Relaxed structures from a DFT study of these cases:
- Sn on In's site near the interface of amorphous HfO2 on amorphous In2O3
- Sn on In's site with added H near the interface of amorphous HfO2 on amorphous In2O3

They can include metastable forms and reference structures, such as a clean host or a free molecule. Learned potentials proposed many of the starting structures, and made any amorphous part.

A periodic cell (HHf40In52O158, charge -1), relaxed in r2SCAN:
251
Lattice="11 0 0 0 11 0 0 0 26.2338" pbc="T T T"
O 10.887 9.486 0.015
Hf 7.717 8.14 0.229
O 5.824 9.489 0.249
Hf 5.501 5.542 0.289
O 9.518 7.158 0.275
O 10.959 4.569 0.428
O 1.066 0.841 0.543
O 3.817 6.505 0.521
In 9.831 0.226 0.621
O 7.735 0.839 0.717
In 1.758 5.715 0.686
O 2.709 3.694 0.969
O 2.787 9.716 1.1
In 5.722 0.367 1.373
In 0.763 2.891 1.384
In 4.294 8.323 1.447
O 3.778 1.299 1.578
O 6.424 7.229 1.614
O 8.657 9.335 1.688
O 9.903 1.971 1.869
In 10.727 8.372 1.927
In 7.944 2.893 2.006
O 5.55 4.661 2.062
O 1.533 7.334 2.107
In 2.126 0.173 2.454
O 6.105 2.064 2.575
In 4.189 3.11 2.675
O 1.059 4.82 2.859
O 8.279 4.802 2.861
O 0.19 10.232 3.091
O 5.605 10.232 3.23
O 1.375 1.986 3.26
In 6.539 5.955 3.402
O 4.231 7.586 3.431
In 7.458 9.248 3.357
In 10.158 5.319 3.539
O 10.085 7.433 3.722
In 2.347 6.521 3.839
In 10.27 1.414 3.905
O 8.242 2.074 4.045
O 3.501 4.566 4.151
O 7.22 7.585 4.449
In 6.331 1.032 4.545
O 2.67 10.633 4.502
O 4.375 2.071 4.615
In 1.587 3.634 4.639
O 10.45 3.423 4.675
In 4.219 9.127 4.898
O 7.867 10.523 4.929
In 0.803 9.686 5.108
O 2.222 8.112 5.33
O 6.467 5.058 5.364
In 8.357 3.585 5.542
O 9.3 5.47 5.625
O 1.321 5.603 5.581
In 9.033 7.495 5.595
O 10.617 0.473 5.705
In 4.811 3.837 5.78
In 3.214 0.954 6.142
O 6.734 2.429 6.188
O 5.012 10.746 6.23
O 1.787 2.554 6.417
O 10.377 8.902 6.48
O 4.615 7.987 6.651
In 8.862 10.438 6.725
In 10.812 4.967 7.019
In 2.673 6.782 7.034
In 6.083 6.479 7.087
O 7.72 7.896 7.122
O 4.255 5.312 7.235
O 4.251 2.492 7.358
O 9.671 3.139 7.41
In 0.295 1.553 7.519
O 1.84 10.891 7.586
In 6.06 1.492 7.867
O 1.627 5.021 8.149
O 7.286 10.744 8.136
In 5.283 9.457 8.161
O 10.101 6.44 8.327
O 10.042 0.106 8.388
O 7.338 5.185 8.547
In 2.98 3.572 8.571
O 1.655 7.698 8.591
In 0.345 9.289 8.574
O 4.689 0.445 9.053
In 8.278 7.208 9.06
O 6.051 7.664 9.079
In 8.722 3.527 9.336
H 3.772 9.239 9.262
O 1.519 2.119 9.358
In 2.654 0.265 9.649
O 6.726 2.491 9.589
In 0.719 6.054 9.714
O 9.54 8.879 9.692
O 10.489 4.338 9.998
In 8.539 10.817 9.994
In 6.073 4.573 10.107
O 4.101 4.116 10.197
O 1.237 9.994 10.483
O 9.334 1.806 10.648
In 5.522 0.997 10.919
O 6.534 10.08 10.879
In 0.362 2.825 11.081
In 5.629 8.025 11.128
O 7.902 7.355 11.187
O 7.854 4.327 11.31
O 3.543 7.371 11.257
O 3.523 1.075 11.462
O 1.687 4.687 11.548
O 0.456 7.134 11.451
O 5.723 5.916 11.705
In 9.69 8.276 11.796
In 1.998 8.593 11.823
In 3.67 5.367 11.956
O 8.975 10.278 12.055
In 8.298 2.639 12.425
O 6.737 1.258 12.516
In 7.645 5.92 12.728
O 0.91 1.561 12.759
O 10.241 3.668 12.887
In 0.217 5.495 12.92
In 2.991 2.256 13.1
O 4.47 3.672 13.128
O 5.817 8.637 13.191
In 7.125 10.271 13.167
O 0.19 9.047 13.289
In 10.452 10.986 13.306
O 9.504 6.791 13.402
O 3.104 9.037 13.544
O 9.249 1.565 14.016
O 7.211 3.502 14.195
O 1.626 3.87 14.227
O 3.977 6.058 14.165
O 3.615 1.001 14.638
Hf 0.11 2.631 14.609
O 6.698 6.033 14.574
O 0.776 6.397 14.731
Hf 4.519 8.068 14.705
O 8.728 9.261 14.677
Hf 5.402 4.314 14.804
In 2.22 10.402 14.801
O 6.873 0.332 15.127
O 0.476 0.518 15.141
Hf 10.429 8.011 15.105
Hf 2.427 5.487 15.519
Hf 7.923 2.193 15.606
O 9.686 3.627 15.66
O 1.192 8.799 15.717
O 3.596 3.843 15.94
O 6.153 8.412 15.859
O 3.841 9.732 16.077
Hf 4.912 0.602 16.192
O 5.893 2.584 16.261
O 9.229 6.525 16.264
O 3.337 7.157 16.335
Hf 7.145 6.828 16.442
Hf 8.074 10.052 16.459
O 9.12 0.816 16.583
O 0.893 2.421 16.609
O 5.702 5.348 16.71
O 10.05 9.38 16.897
Hf 9.393 4.732 17.287
Hf 0.078 0.731 17.384
O 1.734 5.041 17.369
Hf 2.278 8.511 17.376
O 8.036 3.223 17.47
O 6.247 10.701 17.472
O 3.665 1.151 17.639
Hf 2.57 3.105 17.642
O 7.84 8.358 17.754
O 1.522 10.398 17.872
Hf 6.241 3.974 18
O 0.664 7.475 18.138
O 7.649 5.607 18.248
O 4.403 3.423 18.555
O 10.608 4.438 18.787
Hf 9.919 8.607 18.797
O 8.483 10.362 18.818
O 10.081 1.536 19.027
O 1.499 1.649 18.96
Hf 6.575 9.655 19.111
O 3.171 9.019 19.206
Hf 2.923 0.13 19.369
Hf 1.212 5.812 19.366
O 5.84 7.817 19.379
O 2.133 3.874 19.63
O 3.153 6.253 19.58
O 9.07 7.169 19.895
O 4.968 10.699 19.906
Hf 0.244 2.906 20.119
O 6.139 4.448 20.084
Hf 7.151 6.382 20.214
O 10.511 9.868 20.243
Hf 8.95 0.571 20.418
Hf 4.098 3.639 20.521
Hf 4.03 7.65 20.526
O 7.213 1.768 20.581
O 0.527 7.39 20.665
O 3.666 1.676 20.789
O 7.191 10.21 21.052
O 0.295 4.888 21.179
O 1.937 10.716 21.214
O 9.593 2.461 21.329
O 8.439 5.109 21.287
Hf 5.636 0.743 21.532
O 5.49 6.633 21.528
Hf 0.859 9.066 21.74
Hf 7.458 3.46 21.818
Hf 9.911 6.508 21.835
O 1.096 2.44 21.986
O 3.211 4.701 21.967
O 7.815 7.572 21.985
O 5.386 2.821 22.14
O 2.796 8.022 22.074
O 9.34 0.092 22.364
O 10.021 8.5 22.643
O 4.268 10.892 22.721
Hf 2.492 1.041 22.808
Hf 8.054 9.534 22.878
Hf 1.33 4.425 23.013
O 6.479 4.753 23.192
O 0.634 6.423 23.221
Hf 10.248 1.757 23.27
Hf 6.532 6.77 23.391
O 6.795 0.286 23.499
O 8.227 2.732 23.487
Hf 4.452 4.383 23.607
O 6.169 8.801 23.636
O 0.834 0.56 23.813
O 3.008 2.802 23.798
O 1.159 8.996 23.839
O 9.185 6.26 23.89
O 10.768 3.625 24.005
O 4.608 6.408 24.032
Hf 2.634 7.278 24.049
O 2.526 5.203 24.47
Hf 5.041 10.278 24.537
Hf 10.473 7.844 24.697
O 8.58 8.996 24.8
O 3.158 0.426 24.852
O 3.524 8.905 24.919
O 9.381 1.08 24.998
Hf 7.453 1.736 25.086
In 9.405 4.723 25.312
O 6.917 6.536 25.434
O 4.98 3.886 25.506
Hf 1.786 10.106 25.542
O 5.496 1.128 25.554
O 1.258 7.306 25.618
In 3.555 2.246 25.863
O 7.874 3.538 26.14

A periodic cell (HHf40In52O158, charge -1), relaxed in r2SCAN:
251
Lattice="11 0 0 0 11 0 0 0 26.2338" pbc="T T T"
O 10.867 9.469 0.004
O 9.517 7.12 0.227
Hf 7.723 8.115 0.203
O 5.831 9.456 0.244
Hf 5.602 5.46 0.314
O 10.977 4.546 0.389
In 1.802 5.667 0.525
O 3.903 6.428 0.475
In 9.813 0.222 0.63
O 1.04 0.793 0.59
O 7.702 0.888 0.737
O 2.695 3.662 0.978
O 2.778 9.654 1.128
In 5.698 0.332 1.391
In 0.742 2.89 1.434
In 4.311 8.269 1.369
O 3.743 1.253 1.591
O 6.524 7.125 1.58
O 8.66 9.375 1.615
O 9.885 1.965 1.901
In 10.733 8.307 1.901
In 7.896 2.853 2.041
O 1.505 7.189 2.038
O 5.528 4.598 2.092
In 2.109 0.113 2.504
O 6.061 2.01 2.625
In 4.156 3.05 2.697
O 0.958 4.705 2.877
O 8.138 4.677 3.139
O 0.234 10.098 3.122
O 5.608 10.148 3.203
O 1.344 1.931 3.307
O 4.324 7.421 3.327
In 7.53 9.242 3.315
In 6.312 6.01 3.452
In 10.099 5.327 3.579
O 9.799 7.393 3.565
In 2.377 6.379 3.73
In 10.258 1.426 3.953
O 8.216 1.974 4.05
O 3.458 4.503 4.15
O 6.976 7.679 4.466
O 2.731 10.542 4.527
In 6.307 0.957 4.58
O 4.338 2.023 4.65
In 1.516 3.611 4.669
O 10.364 3.43 4.768
In 4.275 9.009 4.814
O 7.864 10.483 4.923
O 2.317 7.945 5.136
In 0.813 9.546 5.134
In 8.176 3.666 5.343
O 6.316 5.091 5.415
O 1.181 5.609 5.525
O 9.154 5.502 5.649
In 8.756 7.497 5.565
O 10.738 0.51 5.732
In 4.75 3.75 5.822
In 3.231 0.901 6.156
O 6.688 2.442 6.196
O 10.095 8.855 6.237
O 5.138 10.745 6.184
O 1.862 2.622 6.438
In 9.005 10.58 6.647
O 4.569 7.984 6.665
H 1.345 9.296 6.912
In 10.697 4.951 6.964
In 2.53 6.783 6.97
O 4.086 5.251 7.217
In 5.918 6.368 7.227
O 7.481 7.87 7.196
O 4.256 2.418 7.482
O 9.704 3.119 7.522
In 0.365 1.645 7.582
O 2.04 0.206 7.754
In 6.035 1.41 7.877
In 5.723 9.373 7.884
O 1.487 5.004 8.11
O 7.441 10.797 8.087
O 10.06 6.449 8.292
O 10.186 0.087 8.391
In 2.949 3.664 8.524
O 7.257 5.172 8.62
In 0.479 9.292 8.584
O 1.755 7.627 8.709
O 4.763 0.011 9.056
In 8.272 7.191 9.06
O 5.894 7.686 9.137
In 8.724 3.544 9.367
O 1.499 2.277 9.454
O 6.661 2.4 9.623
In 2.704 0.469 9.706
In 0.669 6.066 9.703
O 9.625 8.855 9.676
In 8.687 10.814 9.974
O 4.038 4.239 10.17
In 6.035 4.474 10.201
O 10.375 4.482 10.191
O 1.396 10.024 10.457
O 9.36 1.829 10.65
In 5.636 0.831 10.883
O 6.725 10.01 10.884
In 0.355 2.923 11.132
O 7.939 7.321 11.167
In 5.693 8.025 11.182
O 7.815 4.261 11.34
O 3.601 7.454 11.308
O 3.664 1.17 11.424
O 0.49 7.16 11.465
O 1.699 4.716 11.604
O 5.748 5.915 11.744
In 9.716 8.277 11.788
In 2.014 8.617 11.856
In 3.668 5.439 11.962
O 9.076 10.299 12.049
In 8.306 2.595 12.449
O 6.757 1.205 12.541
In 7.679 5.887 12.732
O 0.969 1.599 12.769
O 10.238 3.689 12.939
In 0.218 5.527 12.932
In 3.036 2.297 13.087
O 4.487 3.727 13.126
O 5.85 8.681 13.215
In 7.227 10.258 13.209
In 10.523 0.014 13.313
O 0.218 9.059 13.303
O 9.506 6.816 13.405
O 3.129 9.099 13.563
O 9.279 1.563 14.037
O 7.221 3.506 14.197
O 3.992 6.104 14.177
O 1.636 3.907 14.259
O 3.648 1.044 14.633
Hf 0.132 2.663 14.63
O 6.737 6.042 14.583
O 0.785 6.433 14.744
Hf 4.53 8.113 14.717
O 8.738 9.297 14.682
Hf 5.419 4.346 14.807
In 2.251 10.452 14.834
Hf 10.45 8.043 15.115
O 6.898 0.364 15.159
O 0.504 0.553 15.16
Hf 2.442 5.519 15.523
Hf 7.942 2.217 15.624
O 9.694 3.647 15.675
O 1.208 8.838 15.722
O 3.614 3.878 15.947
O 6.17 8.44 15.868
O 3.865 9.771 16.094
Hf 4.934 0.638 16.199
O 5.907 2.616 16.273
O 9.244 6.553 16.272
O 3.35 7.195 16.344
Hf 7.159 6.854 16.445
Hf 8.086 10.085 16.481
O 9.138 0.843 16.606
O 0.896 2.456 16.629
O 5.711 5.38 16.713
O 10.061 9.4 16.899
Hf 9.402 4.76 17.293
Hf 0.089 0.764 17.404
O 1.743 5.071 17.371
Hf 2.28 8.535 17.382
O 8.045 3.248 17.485
O 6.255 10.733 17.49
O 3.671 1.184 17.64
Hf 2.579 3.138 17.647
O 7.856 8.384 17.764
O 1.531 10.428 17.876
Hf 6.245 4 18
O 0.666 7.498 18.132
O 7.656 5.632 18.247
O 4.406 3.456 18.561
O 10.613 4.463 18.794
Hf 9.922 8.628 18.799
O 8.488 10.389 18.825
O 10.083 1.564 19.046
O 1.501 1.677 18.968
Hf 6.579 9.679 19.121
O 3.171 9.051 19.202
Hf 2.928 0.162 19.37
Hf 1.214 5.835 19.364
O 5.844 7.841 19.358
O 2.135 3.9 19.635
O 3.154 6.277 19.569
O 9.075 7.189 19.895
O 4.966 10.712 19.919
Hf 0.243 2.931 20.132
O 6.148 4.462 20.085
Hf 7.156 6.402 20.202
O 10.512 9.896 20.241
Hf 8.944 0.6 20.43
Hf 4.098 3.666 20.526
Hf 4.035 7.679 20.501
O 7.205 1.792 20.593
O 0.528 7.412 20.652
O 3.677 1.703 20.779
O 7.189 10.239 21.058
O 0.291 4.908 21.185
O 1.933 10.751 21.213
O 9.579 2.49 21.346
O 8.437 5.131 21.282
Hf 5.625 0.77 21.539
O 5.487 6.645 21.487
Hf 0.859 9.093 21.724
Hf 7.455 3.486 21.823
Hf 9.912 6.525 21.827
O 1.092 2.464 21.99
O 3.196 4.712 21.98
O 7.805 7.594 21.978
O 2.802 8.066 22.043
O 5.377 2.845 22.152
O 9.329 0.116 22.374
O 10.022 8.52 22.627
O 4.255 10.926 22.734
Hf 2.461 1.051 22.828
Hf 8.051 9.551 22.876
Hf 1.32 4.436 23.016
O 6.463 4.779 23.184
O 0.664 6.456 23.203
Hf 10.222 1.785 23.291
Hf 6.485 6.8 23.356
O 6.787 0.316 23.519
O 8.201 2.772 23.516
Hf 4.446 4.385 23.61
O 6.154 8.83 23.613
O 0.8 0.603 23.828
O 2.994 2.809 23.811
O 1.169 9.041 23.813
O 9.224 6.27 23.868
O 4.56 6.425 23.937
O 10.748 3.656 23.994
Hf 2.634 7.304 24
O 2.5 5.216 24.508
Hf 5.028 10.29 24.534
Hf 10.48 7.864 24.669
O 8.582 8.998 24.782
O 3.125 0.41 24.869
O 3.534 8.896 24.924
O 9.346 1.119 25.025
Hf 7.417 1.769 25.104
In 9.39 4.758 25.324
O 6.899 6.544 25.375
O 4.987 3.856 25.493
O 5.471 1.113 25.578
O 1.285 7.368 25.593
Hf 1.779 10.069 25.584
In 3.534 2.227 25.875
O 7.815 3.618 26.191

A periodic cell (HHf40In52O158, charge -1), relaxed in r2SCAN:
251
Lattice="11 0 0 0 11 0 0 0 26.2338" pbc="T T T"
O 9.53 7.143 0.232
Hf 7.714 8.145 0.198
O 5.851 9.478 0.216
Hf 5.566 5.511 0.302
O 0.004 4.587 0.379
O 1.068 0.847 0.541
O 3.882 6.484 0.486
In 9.849 0.241 0.634
In 1.81 5.714 0.584
O 7.743 0.864 0.727
O 2.724 3.695 0.967
O 2.798 9.695 1.08
In 5.738 0.355 1.371
In 0.766 2.928 1.398
In 4.322 8.311 1.415
O 3.788 1.287 1.569
O 6.474 7.196 1.595
O 8.672 9.325 1.641
O 9.902 2.01 1.873
In 10.734 8.328 1.867
In 7.931 2.904 2.032
O 5.577 4.62 2.068
O 1.539 7.277 2.062
In 2.126 0.166 2.426
O 6.109 2.034 2.614
In 4.194 3.083 2.678
O 1.017 4.778 2.871
O 8.266 4.799 2.914
O 0.179 10.214 3.001
O 5.612 10.165 3.183
O 1.375 1.972 3.267
In 7.491 9.216 3.32
In 6.488 5.952 3.427
O 4.274 7.484 3.377
In 10.144 5.352 3.59
In 2.369 6.447 3.779
O 10.114 7.49 3.751
In 10.286 1.454 3.904
O 8.245 2.048 4.087
O 3.511 4.507 4.159
O 7.198 7.583 4.455
O 2.655 10.553 4.465
In 6.337 0.966 4.553
O 4.349 1.982 4.627
In 1.581 3.621 4.641
O 10.438 3.442 4.757
In 4.221 9.037 4.83
O 7.885 10.466 4.927
In 0.756 9.547 4.958
O 2.244 8.053 5.268
O 6.42 4.978 5.374
In 8.298 3.582 5.555
O 9.22 5.506 5.635
O 1.3 5.597 5.556
In 8.975 7.541 5.628
O 10.75 0.483 5.674
In 4.797 3.68 5.808
In 3.159 0.874 6.082
O 6.677 2.378 6.238
O 5.071 10.646 6.159
O 1.846 2.578 6.433
O 10.366 8.919 6.465
O 4.635 7.831 6.591
In 9.014 10.595 6.64
In 10.771 4.97 6.968
In 2.639 6.734 6.989
In 6.032 6.256 7.122
O 4.176 5.132 7.243
O 7.575 7.859 7.154
O 9.647 3.144 7.439
In 0.323 1.625 7.523
O 4.192 2.241 7.501
In 5.864 9.212 7.748
O 1.928 10.935 7.715
In 6.003 1.329 7.888
O 1.557 5.03 8.141
O 7.393 10.751 8.065
H 3.823 10.542 8.177
O 10.068 6.48 8.264
O 10.116 0.141 8.396
In 2.975 3.612 8.518
O 7.295 5.108 8.587
O 1.698 7.73 8.567
In 0.361 9.301 8.556
O 4.473 10.634 8.903
In 8.261 7.163 9.082
O 5.975 7.596 9.1
O 1.437 2.244 9.387
In 8.72 3.544 9.351
O 6.526 2.341 9.651
In 0.685 6.119 9.675
O 9.535 8.878 9.669
In 2.464 0.431 9.797
In 8.59 10.834 9.983
O 10.397 4.484 10.1
O 4.018 4.196 10.188
In 6.01 4.496 10.164
O 1.202 9.995 10.539
O 9.308 1.849 10.641
O 6.565 10.109 10.781
In 5.569 0.938 10.995
In 0.335 2.953 11.115
In 5.643 8.058 11.123
O 7.893 7.365 11.182
O 3.551 7.457 11.236
O 7.79 4.277 11.318
O 3.581 1.174 11.393
O 0.453 7.163 11.442
O 1.675 4.73 11.596
O 5.714 5.939 11.703
In 9.686 8.293 11.783
In 3.652 5.44 11.949
In 1.979 8.6 11.88
O 8.994 10.297 12.055
In 8.287 2.624 12.454
O 6.754 1.211 12.609
O 0.949 1.603 12.722
In 7.633 5.916 12.719
O 10.222 3.697 12.918
In 0.185 5.539 12.921
In 2.997 2.329 13.113
O 4.496 3.712 13.11
O 5.825 8.689 13.176
In 10.513 0.028 13.251
O 0.176 9.059 13.302
In 7.198 10.255 13.261
O 9.48 6.818 13.394
O 3.115 9.082 13.56
O 9.272 1.568 14.025
O 3.96 6.097 14.145
O 7.228 3.537 14.205
O 1.631 3.883 14.242
O 3.649 1.035 14.612
Hf 0.111 2.653 14.622
O 6.68 6.074 14.563
O 0.766 6.424 14.734
Hf 4.529 8.095 14.703
O 8.71 9.275 14.704
Hf 5.409 4.345 14.802
In 2.242 10.448 14.828
O 0.492 0.549 15.121
Hf 10.435 8.047 15.114
O 6.897 0.364 15.177
Hf 2.426 5.515 15.51
Hf 7.936 2.221 15.62
O 9.694 3.649 15.671
O 1.204 8.829 15.711
O 3.607 3.878 15.93
O 6.152 8.445 15.858
O 3.857 9.766 16.083
Hf 4.928 0.631 16.195
O 5.902 2.617 16.26
O 9.231 6.551 16.257
O 3.347 7.185 16.324
Hf 7.151 6.863 16.436
Hf 8.089 10.095 16.496
O 9.142 0.854 16.597
O 0.901 2.442 16.609
O 5.71 5.381 16.704
O 10.067 9.411 16.9
Hf 9.396 4.763 17.291
Hf 0.091 0.758 17.395
O 1.737 5.065 17.358
Hf 2.285 8.532 17.372
O 8.042 3.248 17.478
O 6.247 10.731 17.491
O 3.673 1.185 17.631
Hf 2.576 3.133 17.641
O 7.852 8.383 17.753
O 1.542 10.426 17.859
Hf 6.244 4.003 17.994
O 0.668 7.496 18.119
O 7.653 5.635 18.238
O 4.405 3.458 18.547
O 10.613 4.463 18.783
Hf 9.933 8.626 18.798
O 8.489 10.388 18.812
O 10.091 1.562 19.031
O 1.506 1.675 18.955
Hf 6.58 9.675 19.12
O 3.175 9.046 19.194
Hf 2.934 0.157 19.365
Hf 1.217 5.834 19.357
O 5.845 7.836 19.352
O 2.138 3.9 19.623
O 3.156 6.279 19.553
O 9.076 7.189 19.884
O 4.97 10.71 19.914
Hf 0.25 2.931 20.122
O 6.146 4.467 20.075
Hf 7.158 6.402 20.202
O 10.521 9.9 20.228
Hf 8.951 0.602 20.418
Hf 4.104 3.664 20.517
Hf 4.039 7.673 20.499
O 7.215 1.794 20.575
O 0.527 7.416 20.638
O 3.678 1.702 20.772
O 7.2 10.238 21.045
O 0.301 4.911 21.173
O 1.942 10.749 21.2
O 9.593 2.488 21.329
O 8.445 5.129 21.271
Hf 5.641 0.769 21.533
O 5.495 6.652 21.495
Hf 0.867 9.093 21.717
Hf 7.464 3.483 21.815
Hf 9.916 6.527 21.822
O 1.102 2.467 21.979
O 3.209 4.723 21.962
O 7.815 7.593 21.967
O 2.801 8.055 22.036
O 5.387 2.845 22.136
O 9.344 0.117 22.359
O 10.028 8.523 22.617
O 4.267 10.921 22.714
Hf 2.488 1.063 22.809
Hf 8.059 9.555 22.867
Hf 1.33 4.443 23.011
O 6.478 4.778 23.174
O 0.656 6.454 23.199
Hf 10.243 1.784 23.278
Hf 6.518 6.797 23.365
O 6.797 0.31 23.492
O 8.218 2.75 23.487
Hf 4.456 4.401 23.6
O 6.17 8.826 23.609
O 0.83 0.594 23.809
O 3.006 2.824 23.794
O 1.172 9.033 23.8
O 9.21 6.28 23.862
O 10.757 3.658 23.985
O 4.591 6.434 23.962
Hf 2.644 7.307 24.005
O 2.521 5.228 24.481
Hf 5.048 10.299 24.524
Hf 10.486 7.872 24.665
O 3.158 0.437 24.846
O 8.587 9.003 24.775
O 3.538 8.919 24.888
O 9.381 1.109 25.008
Hf 7.456 1.767 25.099
In 9.407 4.773 25.325
O 6.922 6.54 25.396
O 4.994 3.89 25.488
Hf 1.793 10.102 25.536
O 5.504 1.134 25.559
O 1.287 7.365 25.588
In 3.558 2.251 25.861
O 7.86 3.583 26.151
O 10.884 9.497 26.207

A periodic cell (HHf40In52O158, charge -1), relaxed in HSE06:
251
Lattice="11 0 0 0 11 0 0 0 26.2338" pbc="T T T"
O 10.894 9.511 0.046
Hf 7.724 8.161 0.233
O 5.815 9.514 0.249
Hf 5.47 5.596 0.307
O 9.511 7.186 0.286
O 0.002 4.565 0.394
In 9.85 0.263 0.6
O 1.071 0.868 0.566
O 3.801 6.562 0.581
O 7.753 0.86 0.713
In 1.74 5.751 0.727
O 2.721 3.72 0.986
O 2.789 9.73 1.111
In 5.745 0.408 1.372
In 0.779 2.925 1.415
In 4.326 8.384 1.49
O 3.795 1.332 1.585
O 6.443 7.251 1.643
O 8.662 9.349 1.696
O 9.919 1.983 1.874
In 7.968 2.898 2.023
In 10.705 8.404 1.974
O 5.559 4.7 2.075
O 1.47 7.319 2.174
In 2.138 0.19 2.458
O 6.127 2.094 2.592
In 4.197 3.155 2.664
O 1.024 4.802 2.864
O 8.308 4.785 2.919
O 0.238 10.213 3.139
O 5.66 10.243 3.17
O 1.379 1.995 3.286
In 7.469 9.231 3.349
In 6.597 5.949 3.407
O 4.21 7.672 3.462
In 10.174 5.345 3.62
O 9.977 7.43 3.731
In 10.296 1.453 3.897
In 2.379 6.547 3.865
O 8.267 2.064 4.069
O 3.479 4.614 4.148
In 6.346 1.028 4.54
O 7.171 7.603 4.487
O 2.719 10.621 4.481
O 4.348 2.146 4.582
O 10.446 3.449 4.693
In 1.584 3.67 4.658
O 7.925 10.498 4.896
In 4.279 9.151 4.967
In 0.885 9.71 5.15
O 6.475 5.056 5.37
O 2.283 8.113 5.395
In 8.361 3.574 5.563
O 1.268 5.633 5.588
In 8.96 7.508 5.626
O 10.684 0.501 5.675
O 9.281 5.485 5.735
In 4.834 3.814 5.767
O 5.13 10.882 6.041
In 3.254 0.983 6.073
O 6.715 2.432 6.195
O 1.815 2.602 6.44
O 10.366 8.892 6.435
In 8.978 10.552 6.63
O 4.739 8.104 6.755
In 2.663 6.756 7.038
In 10.797 4.977 7.112
O 4.226 5.321 7.123
In 6.057 6.399 7.106
O 7.665 7.85 7.228
O 4.259 2.45 7.393
O 9.708 3.086 7.38
O 1.907 10.921 7.413
In 0.345 1.522 7.504
In 5.991 1.374 7.831
O 7.401 10.783 8.021
O 1.638 5.024 8.157
In 5.843 9.28 8.19
O 10.117 0.023 8.356
O 10.228 6.587 8.384
In 2.943 3.526 8.532
In 0.14 8.958 8.546
O 7.389 5.09 8.558
O 1.78 7.699 8.624
O 4.609 10.988 8.876
In 8.278 7.026 9.119
O 5.973 7.38 9.124
In 8.712 3.376 9.287
O 1.577 2.049 9.393
In 2.505 0.09 9.467
O 6.765 2.405 9.463
O 9.402 8.801 9.71
O 10.496 4.286 9.81
In 0.831 6.023 9.8
In 8.584 10.758 9.96
O 4.069 4.268 10.064
In 6.081 4.412 10.099
O 1.072 9.841 10.296
O 6.545 9.746 10.384
O 9.356 1.699 10.644
In 5.33 0.372 10.876
H 4.346 2.044 11.109
In 0.348 2.906 11.074
O 7.946 7.173 11.228
In 5.727 7.794 11.19
O 7.867 4.146 11.27
O 3.619 7.342 11.277
O 1.647 4.748 11.48
O 0.534 7.198 11.477
O 3.337 10.833 11.454
In 2.162 8.733 11.707
O 5.762 5.71 11.777
In 9.714 8.22 11.812
In 3.662 5.303 11.933
O 8.942 10.199 12.053
O 6.699 0.873 12.319
In 8.137 2.406 12.328
O 1.075 1.623 12.656
In 3.29 1.788 12.675
In 7.755 5.691 12.744
O 10.257 3.687 12.807
In 0.27 5.535 12.992
O 5.776 8.683 13.131
In 10.518 0.058 13.152
O 4.234 3.6 13.165
O 0.112 9.111 13.335
O 9.531 6.753 13.401
In 7.226 10.135 13.376
O 2.994 8.921 13.607
O 9.25 1.551 13.915
O 7.095 3.348 14.032
O 4.013 6.034 14.193
O 1.429 4.126 14.312
O 3.713 0.903 14.488
Hf 0.126 2.686 14.535
O 6.812 5.891 14.569
Hf 4.458 8.05 14.699
Hf 5.32 4.273 14.75
O 0.812 6.571 14.754
O 8.638 9.196 14.769
In 2.214 10.409 14.778
O 0.511 0.582 15.031
O 6.891 0.36 15.146
Hf 10.454 8.073 15.115
Hf 2.4 5.532 15.537
Hf 7.924 2.23 15.556
O 9.635 3.625 15.59
O 6.101 8.359 15.809
O 1.16 8.915 15.782
O 3.551 3.862 15.938
O 3.816 9.769 16.086
Hf 4.896 0.604 16.171
O 5.879 2.614 16.215
O 9.254 6.536 16.28
O 3.304 7.221 16.323
Hf 7.154 6.827 16.389
O 9.131 0.871 16.546
Hf 8.082 10.109 16.526
O 0.868 2.451 16.576
O 5.676 5.366 16.657
O 10.048 9.468 16.944
Hf 9.386 4.735 17.25
Hf 0.072 0.763 17.361
O 8.002 3.254 17.414
O 1.713 5.079 17.378
Hf 2.272 8.57 17.396
O 6.217 10.702 17.455
O 3.634 1.181 17.586
Hf 2.546 3.136 17.627
O 7.818 8.383 17.742
O 1.508 10.441 17.924
Hf 6.208 4.009 17.952
O 7.629 5.623 18.212
O 0.651 7.524 18.151
O 4.385 3.437 18.545
O 10.586 4.455 18.77
Hf 9.911 8.626 18.813
O 8.441 10.402 18.813
O 1.501 1.701 18.94
O 10.092 1.537 19.018
Hf 6.546 9.681 19.119
O 3.191 9.068 19.214
Hf 2.913 0.177 19.375
Hf 1.187 5.843 19.361
O 5.826 7.851 19.406
O 2.122 3.916 19.626
O 3.117 6.31 19.572
O 9.039 7.191 19.898
O 4.971 10.764 19.896
Hf 0.239 2.935 20.108
O 6.122 4.475 20.054
Hf 7.136 6.398 20.202
O 10.469 9.889 20.261
Hf 8.947 0.591 20.421
Hf 4.089 3.664 20.511
Hf 4.01 7.678 20.535
O 7.214 1.794 20.605
O 0.485 7.429 20.667
O 3.651 1.706 20.797
O 7.179 10.232 21.056
O 0.276 4.918 21.167
O 1.921 10.742 21.211
O 9.604 2.462 21.316
O 8.414 5.137 21.291
Hf 5.637 0.773 21.539
O 5.473 6.653 21.527
Hf 7.432 3.492 21.827
Hf 9.888 6.539 21.845
Hf 0.838 9.094 21.757
O 1.098 2.475 21.98
O 3.206 4.72 21.96
O 7.804 7.585 22.005
O 5.377 2.853 22.127
O 2.767 8.056 22.073
O 9.326 0.112 22.367
O 10.007 8.517 22.66
O 4.264 10.931 22.727
Hf 2.493 1.076 22.805
Hf 8.042 9.555 22.885
Hf 1.321 4.456 22.994
O 6.455 4.781 23.198
O 0.637 6.453 23.207
Hf 10.249 1.777 23.256
Hf 6.494 6.801 23.392
O 6.787 0.307 23.508
O 8.221 2.75 23.478
Hf 4.427 4.414 23.615
O 6.159 8.832 23.634
O 0.836 0.585 23.797
O 3.015 2.823 23.809
O 9.21 6.267 23.918
O 1.136 9.014 23.86
O 10.763 3.644 23.98
O 4.582 6.443 24.041
Hf 2.606 7.304 24.051
O 2.521 5.228 24.444
Hf 5.033 10.307 24.546
Hf 10.464 7.862 24.716
O 8.578 9.014 24.807
O 3.157 0.46 24.868
O 3.503 8.944 24.905
O 9.39 1.106 24.989
Hf 7.465 1.76 25.089
In 9.436 4.718 25.309
O 6.88 6.58 25.44
O 4.969 3.937 25.521
O 5.505 1.16 25.563
O 1.25 7.309 25.629
Hf 1.791 10.132 25.558
In 3.566 2.276 25.875
O 7.92 3.543 26.154
